Relaxed structures: I-42d MgSiAs2(110) on I-42d AgGaS2(110)

1 cell of MgSiAs2(110) on 1 of AgGaS2(110), with [1-11] along [1-11]; the film is strained by −2.8% and −3.3% in the plane and +2.8% along its normal. The learned potential PET-MAD placed the film on the substrate, for up to three pairs of terminations. DFT then relaxed up to 6 Å on each side of the interface, with the rest of the substrate held and the rest of the film rigid, and the same atoms of each slab alone.

The interface (11 Ag, 22 As, 11 Ga, 11 Mg, 22 S and 11 Si atoms), relaxed in r2SCAN+rVV10:
88
Lattice="6.56 0 0 -1.5469 6.375 0 0 0 60.48" pbc="T T F"
S 2.85 5.71 7.863
S 0.042 2.32 8.518
Ag 2.267 3.533 8.836
Ga 6.098 0.163 8.892
Ag 1.957 6.259 10.169
S -0.564 5.521 10.282
Ga 5.769 3.246 10.407
S 3.637 2.438 10.627
S 0.32 2.533 12.292
Ag 6.537 0.018 12.468
Ga 2.497 3.181 12.452
S 2.626 5.462 12.564
S 3.425 2.27 14.32
Ga 3.28 0 14.473
Ag -0.773 3.188 14.473
S -0.439 5.699 14.627
S 2.841 5.699 16.347
Ga 0 0 16.501
Ag 2.507 3.188 16.501
S 0.145 2.27 16.654
S -0.629 5.457 18.375
Ag 3.28 0 18.528
Ga -0.773 3.188 18.528
S 3.615 2.511 18.682
S 0.335 2.511 20.402
Ag 0 0 20.556
Ga 2.507 3.188 20.556
S 2.651 5.457 20.709
S 3.425 2.27 22.43
Ga 3.28 0 22.583
Ag -0.773 3.188 22.583
S -0.439 5.699 22.737
S 2.833 5.732 24.472
Ga 0.003 0.002 24.613
Ag 2.512 3.232 24.586
S 0.167 2.272 24.751
S -0.651 5.459 26.5
Ga 5.776 3.189 26.603
S 3.621 2.498 26.738
Ag 1.719 6.356 26.702
S 0.396 2.462 28.432
Ga 2.608 3.083 28.701
Ag -1.466 6.33 28.789
S 2.679 5.394 28.853
As 3.607 2.1 30.624
Mg -0.51 2.867 30.705
Si 1.873 6.179 30.734
As -0.323 5.438 30.864
As 2.988 5.45 32.659
Mg 2.751 2.902 32.918
Si -1.344 6.113 32.859
As 0.331 2.054 33.036
As -0.457 5.241 34.844
Si -0.576 2.925 35.014
Mg 1.98 6.06 34.997
As 3.771 2.24 35.199
As 0.484 2.254 36.994
Si 2.701 2.925 37.162
Mg -1.309 6.081 37.158
As 2.832 5.237 37.329
As 3.606 2.049 39.135
Mg -0.537 2.896 39.306
Si 1.931 6.113 39.306
As -0.289 5.444 39.473
As 2.99 5.441 41.283
Mg 2.744 2.893 41.448
Si -1.352 6.113 41.451
As 0.325 2.049 41.619
As -0.447 5.237 43.424
Si -0.576 2.926 43.595
Mg 1.97 6.083 43.596
As 3.765 2.256 43.762
As 0.484 2.254 45.573
Si 2.701 2.925 45.741
Mg -1.309 6.081 45.737
As 2.832 5.237 45.908
As 3.603 2.058 47.732
Mg -0.523 2.906 47.873
Si 1.905 6.119 47.86
As -0.318 5.463 48.059
As 2.992 5.409 49.793
Mg 2.817 2.86 50.14
Si -1.372 6.147 50.061
As 0.348 2.104 50.208
Si 5.473 3.078 51.743
Mg 1.726 6.252 51.861
As -0.723 5.335 52.174
As 3.602 2.309 52.638

The strained slab of I-42d MgSiAs2(110) alone (22 As, 11 Mg and 11 Si atoms), relaxed in r2SCAN+rVV10:
44
Lattice="6.56 0 0 -1.5469 6.375 0 0 0 35.84" pbc="T T F"
As 3.493 2.208 6.712
As -0.445 5.696 7.194
Mg -0.751 3.092 7.473
Si 3.216 0.204 7.616
As 2.949 5.406 9.142
Mg 2.784 2.812 9.229
Si -1.381 6.129 9.302
As 0.338 2.064 9.562
As -0.477 5.267 11.3
Si -0.59 2.953 11.51
Mg 1.966 6.064 11.492
As 3.751 2.265 11.629
As 0.482 2.257 13.463
Si 2.699 2.929 13.631
Mg -1.312 6.085 13.627
As 2.83 5.241 13.798
As 3.604 2.053 15.604
Mg -0.539 2.9 15.775
Si 1.929 6.117 15.775
As -0.291 5.448 15.942
As 2.988 5.445 17.752
Mg 2.742 2.897 17.917
Si -1.355 6.117 17.92
As 0.323 2.053 18.088
As -0.449 5.241 19.893
Si -0.578 2.93 20.064
Mg 1.967 6.087 20.065
As 3.763 2.26 20.231
As 0.482 2.257 22.042
Si 2.699 2.929 22.21
Mg -1.312 6.085 22.206
As 2.83 5.241 22.377
As 3.6 2.062 24.201
Mg -0.525 2.91 24.342
Si 1.902 6.122 24.328
As -0.32 5.466 24.528
As 2.99 5.413 26.262
Si -1.374 6.151 26.529
Mg 2.815 2.864 26.609
As 0.346 2.107 26.677
Si 5.471 3.081 28.212
Mg 1.724 6.256 28.33
As -0.725 5.339 28.643
As 3.599 2.313 29.107
